Relaxed structures from a DFT study of the reaction SiHCl3(g) → SiCl3* + H* (dissociative adsorption) at two neighbouring rebonded atoms at a step's foot (bare Si and bare Si) on clean Si(001)-2×1 with rebonded SB steps

They can include metastable forms and reference structures, such as a clean host or a free molecule. Learned potentials proposed many of the starting structures, and made any amorphous part.

A slab (Cl3H65Si205), relaxed in r2SCAN+rVV10 with the first 128 atoms held:
273
Lattice="15.3748 0 0 0 30.7495 0 0 0 25" pbc="T T F"
H 1.922 0.789 6
H 5.766 0.789 6
H 9.609 0.789 6
H 13.453 0.789 6
H 1.922 3.055 6
H 5.766 3.055 6
H 9.609 3.055 6
H 13.453 3.055 6
H 1.922 4.633 6
H 5.766 4.633 6
H 9.609 4.633 6
H 13.453 4.633 6
H 1.922 6.899 6
H 5.766 6.899 6
H 9.609 6.899 6
H 13.453 6.899 6
H 1.922 8.476 6
H 5.766 8.476 6
H 9.609 8.476 6
H 13.453 8.476 6
H 1.922 10.742 6
H 5.766 10.742 6
H 9.609 10.742 6
H 13.453 10.742 6
H 1.922 12.32 6
H 5.766 12.32 6
H 9.609 12.32 6
H 13.453 12.32 6
H 1.922 14.586 6
H 5.766 14.586 6
H 9.609 14.586 6
H 13.453 14.586 6
H 1.922 16.164 6
H 5.766 16.164 6
H 9.609 16.164 6
H 13.453 16.164 6
H 1.922 18.43 6
H 5.766 18.43 6
H 9.609 18.43 6
H 13.453 18.43 6
H 1.922 20.007 6
H 5.766 20.007 6
H 9.609 20.007 6
H 13.453 20.007 6
H 1.922 22.273 6
H 5.766 22.273 6
H 9.609 22.273 6
H 13.453 22.273 6
H 1.922 23.851 6
H 5.766 23.851 6
H 9.609 23.851 6
H 13.453 23.851 6
H 1.922 26.117 6
H 5.766 26.117 6
H 9.609 26.117 6
H 13.453 26.117 6
H 1.922 27.695 6
H 5.766 27.695 6
H 9.609 27.695 6
H 13.453 27.695 6
H 1.922 29.961 6
H 5.766 29.961 6
H 9.609 29.961 6
H 13.453 29.961 6
Si 1.922 1.922 6.968
Si 5.766 1.922 6.968
Si 9.609 1.922 6.968
Si 13.453 1.922 6.968
Si 1.922 5.766 6.968
Si 5.766 5.766 6.968
Si 9.609 5.766 6.968
Si 13.453 5.766 6.968
Si 1.922 9.609 6.968
Si 5.766 9.609 6.968
Si 9.609 9.609 6.968
Si 13.453 9.609 6.968
Si 1.922 13.453 6.968
Si 5.766 13.453 6.968
Si 9.609 13.453 6.968
Si 13.453 13.453 6.968
Si 1.922 17.297 6.968
Si 5.766 17.297 6.968
Si 9.609 17.297 6.968
Si 13.453 17.297 6.968
Si 1.922 21.14 6.968
Si 5.766 21.14 6.968
Si 9.609 21.14 6.968
Si 13.453 21.14 6.968
Si 1.922 24.984 6.968
Si 5.766 24.984 6.968
Si 9.609 24.984 6.968
Si 13.453 24.984 6.968
Si 1.922 28.828 6.968
Si 5.766 28.828 6.968
Si 9.609 28.828 6.968
Si 13.453 28.828 6.968
Si 0 1.922 8.327
Si 3.844 1.922 8.327
Si 7.687 1.922 8.327
Si 11.531 1.922 8.327
Si 0 5.766 8.327
Si 3.844 5.766 8.327
Si 7.687 5.766 8.327
Si 11.531 5.766 8.327
Si 0 9.609 8.327
Si 3.844 9.609 8.327
Si 7.687 9.609 8.327
Si 11.531 9.609 8.327
Si 0 13.453 8.327
Si 3.844 13.453 8.327
Si 7.687 13.453 8.327
Si 11.531 13.453 8.327
Si 0 17.297 8.327
Si 3.844 17.297 8.327
Si 7.687 17.297 8.327
Si 11.531 17.297 8.327
Si 0 21.14 8.327
Si 3.844 21.14 8.327
Si 7.687 21.14 8.327
Si 11.531 21.14 8.327
Si 0 24.984 8.327
Si 3.844 24.984 8.327
Si 7.687 24.984 8.327
Si 11.531 24.984 8.327
Si 0 28.828 8.327
Si 3.844 28.828 8.327
Si 7.687 28.828 8.327
Si 11.531 28.828 8.327
Si -0.001 3.834 9.615
Si 7.686 3.834 9.616
Si 3.843 3.854 9.614
Si 11.529 3.853 9.614
Si 0.012 11.529 9.622
Si 3.887 11.515 9.616
Si 7.698 11.53 9.615
Si 11.579 11.515 9.616
Si 0.013 26.908 9.618
Si 3.89 26.923 9.618
Si 7.7 26.907 9.618
Si 11.578 26.923 9.619
Si 3.853 15.376 9.675
Si 7.653 15.374 9.671
Si 11.54 15.376 9.674
Si 15.341 15.374 9.671
Si 3.874 19.218 9.716
Si 7.655 19.218 9.711
Si 11.56 19.218 9.716
Si 15.342 19.218 9.71
Si 3.852 23.06 9.674
Si 7.653 23.063 9.672
Si 11.539 23.061 9.674
Si 15.34 23.063 9.671
Si 3.84 7.709 9.782
Si 7.685 7.704 9.795
Si 11.528 7.709 9.782
Si 15.372 7.706 9.798
Si 3.841 30.736 9.793
Si 7.685 30.724 9.783
Si 11.527 30.736 9.793
Si 15.372 30.724 9.782
Si 1.921 3.844 10.938
Si 5.763 3.844 10.939
Si 9.608 3.843 10.939
Si 13.451 3.844 10.938
Si 1.955 11.491 10.89
Si 9.643 11.484 10.876
Si 1.954 26.946 10.886
Si 9.641 26.946 10.887
Si 5.797 11.566 10.962
Si 13.487 11.566 10.975
Si 1.906 15.357 10.963
Si 9.592 15.354 10.964
Si 1.916 19.218 11.011
Si 9.603 19.216 11.012
Si 1.906 23.08 10.964
Si 9.593 23.08 10.965
Si 5.802 26.867 10.971
Si 13.49 26.868 10.971
Si 5.75 15.407 11.081
Si 13.436 15.408 11.078
Si 5.747 23.027 11.081
Si 13.435 23.028 11.079
Si 1.924 7.739 11.231
Si 9.611 7.735 11.228
Si 5.757 7.751 11.228
Si 13.442 7.754 11.231
Si 5.767 19.217 11.186
Si 13.455 19.217 11.185
Si 1.911 30.701 11.227
Si 5.768 30.687 11.227
Si 9.597 30.701 11.228
Si 13.455 30.686 11.224
Si 1.926 13.388 12.205
Si 9.613 13.378 12.195
Si 9.614 25.05 12.203
Si 1.924 25.05 12.203
Si 1.9 17.266 12.312
Si 9.587 17.264 12.315
Si 1.9 21.17 12.313
Si 9.589 21.169 12.314
Si 5.738 13.444 12.356
Si 13.42 13.451 12.358
Si 5.733 24.985 12.359
Si 13.42 24.986 12.357
Si 1.813 2.008 12.454
Si 5.868 2.002 12.455
Si 9.496 2.009 12.457
Si 13.553 2 12.45
Si 2.027 5.679 12.456
Si 5.657 5.686 12.454
Si 9.714 5.677 12.455
Si 13.345 5.686 12.453
Si 2.011 9.795 12.547
Si 5.651 9.819 12.54
Si 9.705 9.8 12.522
Si 1.998 28.644 12.538
Si 9.687 28.644 12.539
Si 13.335 9.813 12.565
Si 5.774 17.253 12.56
Si 13.461 17.252 12.557
Si 5.773 21.181 12.561
Si 13.461 21.182 12.556
Si 5.661 28.626 12.553
Si 13.348 28.627 12.553
Si 3.841 2.897 13.191
Si 11.528 2.894 13.189
Si 7.684 4.792 13.194
Si 15.371 4.787 13.185
Si 15.368 10.697 13.349
Si 7.681 27.733 13.348
Si 15.367 27.734 13.348
Si 7.685 10.679 13.371
Si 3.804 12.93 13.613
Si 11.486 12.93 13.61
Si 0.036 13.154 13.571
Si 7.731 13.163 13.572
Si 0.035 25.279 13.571
Si 7.724 25.277 13.571
Si 3.799 25.505 13.614
Si 11.488 25.506 13.614
Si 0.104 17.095 13.835
Si 3.741 17.123 13.798
Si 7.792 17.097 13.839
Si 11.43 17.118 13.799
Si 0.103 21.337 13.835
Si 3.741 21.312 13.801
Si 7.793 21.334 13.838
Si 11.431 21.312 13.798
Si 7.681 2.561 13.907
Si 15.368 2.558 13.897
Si 3.844 5.128 13.901
Si 11.531 5.124 13.898
Si 3.822 10.445 14.002
Si 11.49 10.445 14.01
Si 3.813 27.996 13.985
Si 11.501 27.998 13.988
Si 2.874 14.941 14.403
Si 10.551 14.939 14.405
Si 2.868 23.493 14.405
Si 10.564 23.493 14.407
Si 2.904 19.217 14.544
Si 10.601 19.215 14.543
Si 0.682 19.216 14.799
Si 8.379 19.216 14.803
Si 0.651 15.016 15.025
Si 8.333 15.019 15.037
Si 0.646 23.417 15.024
Si 8.34 23.415 15.022
H 7.748 9.913 15.249
Cl 9.352 7.573 15.76
Cl 6.047 7.651 15.761
Si 7.726 8.705 16.168
Cl 7.739 9.368 18.073

A slab (Cl3H65Si205), relaxed in r2SCAN+rVV10 with the first 128 atoms held:
273
Lattice="15.3748 0 0 0 30.7495 0 0 0 25" pbc="T T F"
H 1.922 0.789 6
H 5.766 0.789 6
H 9.609 0.789 6
H 13.453 0.789 6
H 1.922 3.055 6
H 5.766 3.055 6
H 9.609 3.055 6
H 13.453 3.055 6
H 1.922 4.633 6
H 5.766 4.633 6
H 9.609 4.633 6
H 13.453 4.633 6
H 1.922 6.899 6
H 5.766 6.899 6
H 9.609 6.899 6
H 13.453 6.899 6
H 1.922 8.476 6
H 5.766 8.476 6
H 9.609 8.476 6
H 13.453 8.476 6
H 1.922 10.742 6
H 5.766 10.742 6
H 9.609 10.742 6
H 13.453 10.742 6
H 1.922 12.32 6
H 5.766 12.32 6
H 9.609 12.32 6
H 13.453 12.32 6
H 1.922 14.586 6
H 5.766 14.586 6
H 9.609 14.586 6
H 13.453 14.586 6
H 1.922 16.164 6
H 5.766 16.164 6
H 9.609 16.164 6
H 13.453 16.164 6
H 1.922 18.43 6
H 5.766 18.43 6
H 9.609 18.43 6
H 13.453 18.43 6
H 1.922 20.007 6
H 5.766 20.007 6
H 9.609 20.007 6
H 13.453 20.007 6
H 1.922 22.273 6
H 5.766 22.273 6
H 9.609 22.273 6
H 13.453 22.273 6
H 1.922 23.851 6
H 5.766 23.851 6
H 9.609 23.851 6
H 13.453 23.851 6
H 1.922 26.117 6
H 5.766 26.117 6
H 9.609 26.117 6
H 13.453 26.117 6
H 1.922 27.695 6
H 5.766 27.695 6
H 9.609 27.695 6
H 13.453 27.695 6
H 1.922 29.961 6
H 5.766 29.961 6
H 9.609 29.961 6
H 13.453 29.961 6
Si 1.922 1.922 6.968
Si 5.766 1.922 6.968
Si 9.609 1.922 6.968
Si 13.453 1.922 6.968
Si 1.922 5.766 6.968
Si 5.766 5.766 6.968
Si 9.609 5.766 6.968
Si 13.453 5.766 6.968
Si 1.922 9.609 6.968
Si 5.766 9.609 6.968
Si 9.609 9.609 6.968
Si 13.453 9.609 6.968
Si 1.922 13.453 6.968
Si 5.766 13.453 6.968
Si 9.609 13.453 6.968
Si 13.453 13.453 6.968
Si 1.922 17.297 6.968
Si 5.766 17.297 6.968
Si 9.609 17.297 6.968
Si 13.453 17.297 6.968
Si 1.922 21.14 6.968
Si 5.766 21.14 6.968
Si 9.609 21.14 6.968
Si 13.453 21.14 6.968
Si 1.922 24.984 6.968
Si 5.766 24.984 6.968
Si 9.609 24.984 6.968
Si 13.453 24.984 6.968
Si 1.922 28.828 6.968
Si 5.766 28.828 6.968
Si 9.609 28.828 6.968
Si 13.453 28.828 6.968
Si 0 1.922 8.327
Si 3.844 1.922 8.327
Si 7.687 1.922 8.327
Si 11.531 1.922 8.327
Si 0 5.766 8.327
Si 3.844 5.766 8.327
Si 7.687 5.766 8.327
Si 11.531 5.766 8.327
Si 0 9.609 8.327
Si 3.844 9.609 8.327
Si 7.687 9.609 8.327
Si 11.531 9.609 8.327
Si 0 13.453 8.327
Si 3.844 13.453 8.327
Si 7.687 13.453 8.327
Si 11.531 13.453 8.327
Si 0 17.297 8.327
Si 3.844 17.297 8.327
Si 7.687 17.297 8.327
Si 11.531 17.297 8.327
Si 0 21.14 8.327
Si 3.844 21.14 8.327
Si 7.687 21.14 8.327
Si 11.531 21.14 8.327
Si 0 24.984 8.327
Si 3.844 24.984 8.327
Si 7.687 24.984 8.327
Si 11.531 24.984 8.327
Si 0 28.828 8.327
Si 3.844 28.828 8.327
Si 7.687 28.828 8.327
Si 11.531 28.828 8.327
Si 0 3.834 9.615
Si 7.686 3.833 9.616
Si 3.843 3.854 9.616
Si 11.533 3.853 9.613
Si 0.012 11.529 9.622
Si 3.891 11.514 9.619
Si 7.698 11.53 9.614
Si 11.584 11.516 9.613
Si 0.013 26.908 9.618
Si 3.89 26.923 9.618
Si 7.7 26.907 9.618
Si 11.578 26.923 9.619
Si 3.852 15.376 9.674
Si 7.653 15.374 9.671
Si 11.541 15.376 9.673
Si 15.34 15.373 9.671
Si 3.873 19.218 9.717
Si 7.655 19.218 9.711
Si 11.56 19.218 9.716
Si 15.342 19.218 9.71
Si 3.852 23.06 9.674
Si 7.653 23.063 9.672
Si 11.539 23.061 9.673
Si 15.34 23.063 9.671
Si 3.839 7.71 9.784
Si 7.683 7.704 9.795
Si 11.527 7.709 9.782
Si 15.37 7.706 9.798
Si 3.84 30.737 9.793
Si 7.685 30.724 9.783
Si 11.527 30.736 9.792
Si 15.373 30.724 9.782
Si 1.921 3.845 10.939
Si 5.765 3.845 10.942
Si 9.611 3.84 10.933
Si 13.453 3.844 10.939
Si 1.956 11.491 10.889
Si 9.647 11.486 10.866
Si 1.954 26.946 10.887
Si 9.642 26.945 10.887
Si 5.801 11.563 10.97
Si 13.488 11.564 10.978
Si 1.905 15.356 10.964
Si 9.594 15.357 10.962
Si 1.915 19.218 11.011
Si 9.603 19.217 11.012
Si 1.905 23.08 10.964
Si 9.593 23.079 10.965
Si 5.802 26.867 10.971
Si 13.49 26.869 10.97
Si 5.748 15.408 11.08
Si 13.436 15.407 11.078
Si 5.748 23.026 11.081
Si 13.435 23.028 11.078
Si 1.921 7.737 11.232
Si 9.608 7.734 11.225
Si 5.756 7.751 11.231
Si 13.44 7.753 11.233
Si 5.767 19.217 11.187
Si 13.455 19.217 11.184
Si 1.911 30.702 11.227
Si 5.768 30.687 11.226
Si 9.598 30.7 11.226
Si 13.456 30.687 11.225
Si 1.925 13.387 12.206
Si 9.615 13.378 12.186
Si 1.924 25.05 12.203
Si 9.614 25.049 12.204
Si 1.899 17.266 12.312
Si 9.587 17.265 12.316
Si 1.899 21.17 12.312
Si 9.588 21.169 12.314
Si 9.715 5.673 12.445
Si 5.736 13.447 12.355
Si 13.418 13.45 12.359
Si 5.732 24.985 12.36
Si 13.42 24.986 12.355
Si 1.811 2.01 12.456
Si 5.865 2.002 12.455
Si 9.501 2.008 12.453
Si 13.556 2.001 12.452
Si 2.026 5.678 12.459
Si 5.657 5.688 12.46
Si 13.343 5.685 12.455
Si 2.004 9.795 12.544
Si 9.701 9.804 12.506
Si 1.998 28.645 12.538
Si 9.687 28.644 12.539
Si 5.646 9.816 12.558
Si 13.326 9.811 12.571
Si 5.774 17.253 12.561
Si 13.461 17.251 12.556
Si 5.772 21.181 12.562
Si 13.462 21.182 12.555
Si 5.661 28.627 12.553
Si 13.349 28.629 12.554
Si 3.84 2.9 13.192
Si 11.529 2.895 13.188
Si 7.684 4.789 13.187
Si 15.37 4.784 13.189
Si 15.361 10.695 13.349
Si 7.681 27.734 13.348
Si 15.367 27.733 13.347
Si 7.688 10.693 13.365
Si 3.804 12.931 13.616
Si 11.482 12.926 13.609
Si 0.034 13.153 13.571
Si 7.734 13.172 13.562
Si 0.034 25.278 13.571
Si 7.724 25.279 13.571
Si 3.799 25.504 13.615
Si 11.49 25.508 13.614
Si 0.103 17.099 13.835
Si 3.74 17.124 13.798
Si 7.792 17.095 13.842
Si 11.431 17.116 13.797
Si 0.103 21.335 13.835
Si 3.738 21.313 13.8
Si 7.793 21.332 13.838
Si 11.433 21.311 13.795
Si 7.683 2.561 13.895
Si 15.369 2.555 13.906
Si 3.843 5.128 13.907
Si 11.527 5.124 13.898
Si 3.809 10.446 14.006
Si 11.472 10.439 14.012
Si 3.812 27.996 13.985
Si 11.501 27.999 13.988
Si 2.873 14.942 14.404
Si 10.55 14.937 14.405
Si 2.864 23.494 14.405
Si 10.57 23.493 14.407
Si 2.894 19.218 14.538
Si 10.607 19.214 14.543
Si 0.673 19.217 14.813
Si 8.386 19.215 14.799
Si 0.648 15.017 15.024
Si 8.332 15.017 15.041
Si 0.641 23.416 15.027
Si 8.346 23.415 15.016
H 7.959 10.153 15.225
Cl 8.996 7.494 15.602
Si 7.99 9.097 16.321
Cl 6.073 8.611 16.717
Cl 8.907 9.898 17.928

A slab (Cl3H65Si205), relaxed in r2SCAN+rVV10 with the first 128 atoms held:
273
Lattice="15.3748 0 0 0 30.7495 0 0 0 25" pbc="T T F"
H 1.922 0.789 6
H 5.766 0.789 6
H 9.609 0.789 6
H 13.453 0.789 6
H 1.922 3.055 6
H 5.766 3.055 6
H 9.609 3.055 6
H 13.453 3.055 6
H 1.922 4.633 6
H 5.766 4.633 6
H 9.609 4.633 6
H 13.453 4.633 6
H 1.922 6.899 6
H 5.766 6.899 6
H 9.609 6.899 6
H 13.453 6.899 6
H 1.922 8.476 6
H 5.766 8.476 6
H 9.609 8.476 6
H 13.453 8.476 6
H 1.922 10.742 6
H 5.766 10.742 6
H 9.609 10.742 6
H 13.453 10.742 6
H 1.922 12.32 6
H 5.766 12.32 6
H 9.609 12.32 6
H 13.453 12.32 6
H 1.922 14.586 6
H 5.766 14.586 6
H 9.609 14.586 6
H 13.453 14.586 6
H 1.922 16.164 6
H 5.766 16.164 6
H 9.609 16.164 6
H 13.453 16.164 6
H 1.922 18.43 6
H 5.766 18.43 6
H 9.609 18.43 6
H 13.453 18.43 6
H 1.922 20.007 6
H 5.766 20.007 6
H 9.609 20.007 6
H 13.453 20.007 6
H 1.922 22.273 6
H 5.766 22.273 6
H 9.609 22.273 6
H 13.453 22.273 6
H 1.922 23.851 6
H 5.766 23.851 6
H 9.609 23.851 6
H 13.453 23.851 6
H 1.922 26.117 6
H 5.766 26.117 6
H 9.609 26.117 6
H 13.453 26.117 6
H 1.922 27.695 6
H 5.766 27.695 6
H 9.609 27.695 6
H 13.453 27.695 6
H 1.922 29.961 6
H 5.766 29.961 6
H 9.609 29.961 6
H 13.453 29.961 6
Si 1.922 1.922 6.968
Si 5.766 1.922 6.968
Si 9.609 1.922 6.968
Si 13.453 1.922 6.968
Si 1.922 5.766 6.968
Si 5.766 5.766 6.968
Si 9.609 5.766 6.968
Si 13.453 5.766 6.968
Si 1.922 9.609 6.968
Si 5.766 9.609 6.968
Si 9.609 9.609 6.968
Si 13.453 9.609 6.968
Si 1.922 13.453 6.968
Si 5.766 13.453 6.968
Si 9.609 13.453 6.968
Si 13.453 13.453 6.968
Si 1.922 17.297 6.968
Si 5.766 17.297 6.968
Si 9.609 17.297 6.968
Si 13.453 17.297 6.968
Si 1.922 21.14 6.968
Si 5.766 21.14 6.968
Si 9.609 21.14 6.968
Si 13.453 21.14 6.968
Si 1.922 24.984 6.968
Si 5.766 24.984 6.968
Si 9.609 24.984 6.968
Si 13.453 24.984 6.968
Si 1.922 28.828 6.968
Si 5.766 28.828 6.968
Si 9.609 28.828 6.968
Si 13.453 28.828 6.968
Si 0 1.922 8.327
Si 3.844 1.922 8.327
Si 7.687 1.922 8.327
Si 11.531 1.922 8.327
Si 0 5.766 8.327
Si 3.844 5.766 8.327
Si 7.687 5.766 8.327
Si 11.531 5.766 8.327
Si 0 9.609 8.327
Si 3.844 9.609 8.327
Si 7.687 9.609 8.327
Si 11.531 9.609 8.327
Si 0 13.453 8.327
Si 3.844 13.453 8.327
Si 7.687 13.453 8.327
Si 11.531 13.453 8.327
Si 0 17.297 8.327
Si 3.844 17.297 8.327
Si 7.687 17.297 8.327
Si 11.531 17.297 8.327
Si 0 21.14 8.327
Si 3.844 21.14 8.327
Si 7.687 21.14 8.327
Si 11.531 21.14 8.327
Si 0 24.984 8.327
Si 3.844 24.984 8.327
Si 7.687 24.984 8.327
Si 11.531 24.984 8.327
Si 0 28.828 8.327
Si 3.844 28.828 8.327
Si 7.687 28.828 8.327
Si 11.531 28.828 8.327
Si 0 3.834 9.616
Si 7.688 3.833 9.617
Si 3.844 3.854 9.616
Si 11.531 3.853 9.614
Si 0.012 11.529 9.621
Si 3.889 11.515 9.617
Si 7.698 11.53 9.616
Si 11.577 11.516 9.614
Si 0.012 26.907 9.618
Si 3.889 26.923 9.618
Si 7.7 26.907 9.617
Si 11.577 26.922 9.618
Si 3.852 15.376 9.673
Si 7.654 15.374 9.671
Si 11.541 15.377 9.674
Si 15.34 15.374 9.673
Si 3.873 19.218 9.716
Si 7.655 19.218 9.71
Si 11.56 19.218 9.717
Si 15.342 19.218 9.711
Si 3.852 23.061 9.673
Si 7.653 23.063 9.671
Si 11.54 23.06 9.674
Si 15.34 23.063 9.673
Si 3.842 7.709 9.782
Si 7.684 7.704 9.794
Si 11.527 7.709 9.78
Si 15.373 7.705 9.795
Si 3.84 30.737 9.794
Si 7.685 30.725 9.784
Si 11.527 30.737 9.794
Si 15.372 30.724 9.784
Si 1.923 3.844 10.939
Si 5.765 3.845 10.942
Si 9.612 3.843 10.938
Si 13.452 3.843 10.938
Si 1.955 11.49 10.89
Si 9.643 11.49 10.879
Si 1.953 26.946 10.887
Si 9.641 26.945 10.886
Si 5.799 11.566 10.968
Si 13.485 11.568 10.97
Si 1.906 15.355 10.965
Si 9.595 15.357 10.963
Si 1.916 19.218 11.012
Si 9.602 19.217 11.012
Si 1.906 23.08 10.964
Si 9.593 23.079 10.963
Si 5.802 26.866 10.968
Si 13.489 26.865 10.971
Si 5.747 15.41 11.076
Si 13.435 15.409 11.083
Si 5.748 23.027 11.077
Si 13.435 23.026 11.082
Si 1.924 7.735 11.228
Si 5.758 7.75 11.228
Si 9.609 7.732 11.225
Si 13.444 7.747 11.224
Si 5.768 19.218 11.183
Si 13.454 19.218 11.187
Si 1.911 30.703 11.229
Si 5.768 30.688 11.228
Si 9.598 30.702 11.229
Si 13.455 30.687 11.227
Si 1.93 13.386 12.207
Si 9.614 13.384 12.195
Si 1.927 25.05 12.203
Si 9.611 25.049 12.202
Si 1.901 17.266 12.313
Si 9.588 17.265 12.315
Si 1.902 21.17 12.314
Si 9.586 21.17 12.312
Si 13.419 13.448 12.36
Si 5.733 13.451 12.351
Si 5.733 24.985 12.355
Si 13.42 24.984 12.36
Si 1.816 2.011 12.458
Si 5.867 2.004 12.458
Si 9.502 2.011 12.458
Si 13.553 2.003 12.455
Si 2.031 5.679 12.457
Si 5.659 5.688 12.458
Si 9.717 5.677 12.453
Si 13.343 5.685 12.454
Si 2.008 9.79 12.544
Si 5.657 9.813 12.548
Si 9.685 9.793 12.519
Si 1.999 28.644 12.538
Si 9.684 28.643 12.537
Si 13.35 9.807 12.551
Si 5.775 17.253 12.556
Si 13.46 17.255 12.563
Si 5.775 21.182 12.554
Si 13.46 21.181 12.563
Si 5.659 28.624 12.55
Si 13.347 28.624 12.552
Si 3.843 2.905 13.194
Si 11.53 2.905 13.192
Si 7.686 4.796 13.192
Si 15.372 4.793 13.187
Si 7.678 27.731 13.348
Si 15.368 27.733 13.348
Si 7.68 10.696 13.357
Si 15.373 10.697 13.351
Si 3.807 12.932 13.617
Si 11.484 12.934 13.614
Si 0.037 13.154 13.57
Si 7.725 13.157 13.559
Si 0.038 25.278 13.572
Si 7.722 25.277 13.57
Si 3.802 25.506 13.613
Si 11.486 25.502 13.615
Si 0.107 17.101 13.838
Si 3.745 17.122 13.796
Si 7.79 17.102 13.837
Si 11.428 17.126 13.804
Si 0.107 21.335 13.839
Si 3.747 21.313 13.795
Si 7.79 21.338 13.834
Si 11.426 21.313 13.801
Si 7.684 2.566 13.899
Si 15.37 2.566 13.897
Si 3.845 5.134 13.908
Si 11.531 5.135 13.906
Si 3.822 10.441 13.986
Si 11.491 10.442 13.961
Si 3.813 27.997 13.987
Si 11.499 27.993 13.983
Si 2.876 14.943 14.406
Si 10.555 14.946 14.41
Si 2.88 23.493 14.407
Si 10.547 23.493 14.404
Si 2.923 19.218 14.546
Si 10.581 19.22 14.542
Si 0.701 19.218 14.803
Si 8.361 19.22 14.813
Si 0.652 15.018 15.02
Si 8.333 15.015 15.014
Si 0.657 23.416 15.021
Si 8.326 23.416 15.03
Cl 8.846 7.672 15.54
H 9.228 10.522 15.694
Si 8.583 9.459 16.487
Cl 6.587 9.837 16.634
Cl 9.412 9.375 18.332
